Relaxed structures: In0.625Al0.375P/ZnSe0.875Te0.125 on GaAs(110)

Each layer is strained to the substrate's lattice, and an alloy is one quasirandom cell.

A superlattice of the two layers (Al12In20P32Se28Te4Zn32), relaxed in r2SCAN:
128
Lattice="7.9917 0 0 0 11.302 0 0 0 32.5626" pbc="T T T"
P 5.898 4.264 0.941
P 2.086 4.266 0.97
P 1.982 9.766 0.962
P 6.005 9.763 1.012
Al 3.989 5.608 1.074
In 7.989 5.629 1.149
In 7.99 11.274 1.06
In 3.991 11.211 1.207
P 7.983 1.439 3.101
In 2.029 2.912 3.11
In 5.95 2.922 3.095
P 3.992 6.874 3.082
In 2.031 8.453 3.119
P 7.985 7.013 3.243
In 5.949 8.458 3.159
P 3.993 1.33 3.292
P 1.993 4.448 5.143
P 5.986 4.449 5.137
Al 3.988 5.727 5.164
Al 7.986 5.727 5.195
P 2.103 9.852 5.244
Al 3.987 11.265 5.219
In 7.985 11.262 5.161
P 5.875 9.859 5.27
P 3.987 1.348 7.104
In 2.026 2.906 7.138
In 5.949 2.906 7.133
P 7.985 7.173 7.08
P 7.984 1.459 7.176
P 3.988 7.062 7.172
Al 2.022 8.439 7.151
Al 5.955 8.437 7.162
P 1.99 9.739 9.126
P 5.988 9.741 9.128
P 2.1 4.33 9.207
P 5.877 4.329 9.207
Al 3.988 5.713 9.175
In 7.985 5.725 9.191
In 3.988 11.265 9.218
In 7.985 11.269 9.197
P 3.989 6.872 11.243
P 7.985 1.421 11.268
In 2.028 2.905 11.297
In 5.95 2.905 11.301
In 2.027 8.439 11.297
In 5.952 8.435 11.29
P 3.989 1.303 11.386
P 7.987 6.984 11.384
P 1.993 4.436 13.332
P 5.989 4.438 13.337
Al 3.99 5.725 13.319
Al 3.992 11.27 13.342
In 7.985 11.283 13.347
Al 7.988 5.73 13.363
P 2.094 9.872 13.39
P 5.887 9.871 13.374
In 2.013 2.805 15.247
Al 5.974 8.422 15.231
P 3.996 1.292 15.276
In 5.973 2.82 15.266
P 3.994 7.101 15.265
P 7.988 7.141 15.27
Al 2.013 8.42 15.252
P 7.986 1.371 15.437
Zn 3.993 -0.001 17.194
Zn 0.008 5.765 17.167
Zn 3.987 5.771 17.194
Se 2.004 9.809 17.292
Se 5.992 9.813 17.251
Zn 0.009 11.293 17.284
Se 2.003 4.328 17.39
Se 5.989 4.333 17.422
Se 3.988 1.411 19.225
Zn 6.007 8.351 19.219
Se 0.025 1.401 19.323
Zn 1.999 2.845 19.335
Se 0.028 7.01 19.287
Se 3.98 7.016 19.323
Zn 1.996 8.436 19.338
Zn 6.011 2.815 19.36
Zn 3.909 0.003 21.205
Se 1.992 4.25 21.348
Zn 0.007 5.673 21.327
Se 1.981 9.844 21.337
Te 6.016 9.842 21.318
Zn 0.089 0.082 21.374
Se 6.019 4.244 21.356
Zn 4.009 5.642 21.357
Se 0.021 1.424 23.418
Te 3.989 1.41 23.369
Zn 1.922 2.93 23.402
Zn 6.082 2.906 23.399
Se 0.029 7.023 23.384
Se 3.989 7.011 23.405
Zn 2.016 8.467 23.383
Zn 5.998 8.393 23.463
Se 1.994 4.247 25.44
Se 6.015 4.25 25.439
Zn 3.993 5.633 25.432
Zn 0.022 5.65 25.41
Se 1.993 9.839 25.425
Se 6.023 9.843 25.429
Zn 0.021 11.293 25.419
Zn 4.004 11.218 25.484
Se 0.023 1.409 27.428
Se 3.993 1.422 27.412
Zn 2 2.841 27.438
Zn 6.014 2.822 27.445
Se 0.027 7.022 27.414
Zn 6.013 8.374 27.369
Zn 1.993 8.455 27.445
Se 3.984 7.023 27.452
Se 1.989 4.255 29.449
Se 6.014 4.252 29.443
Zn 0.004 5.665 29.439
Zn 3.907 11.279 29.363
Zn 0.086 0.062 29.469
Zn 4.004 5.635 29.485
Se 1.982 9.823 29.476
Te 6.008 9.819 29.504
Se 0.017 1.514 31.453
Te 3.98 1.473 31.464
Se 0.018 7.057 31.468
Zn 1.927 3.039 31.586
Zn 6.066 3.007 31.564
Se 3.977 6.975 31.585
Zn 2.012 8.507 31.581
Zn 5.976 8.419 31.7
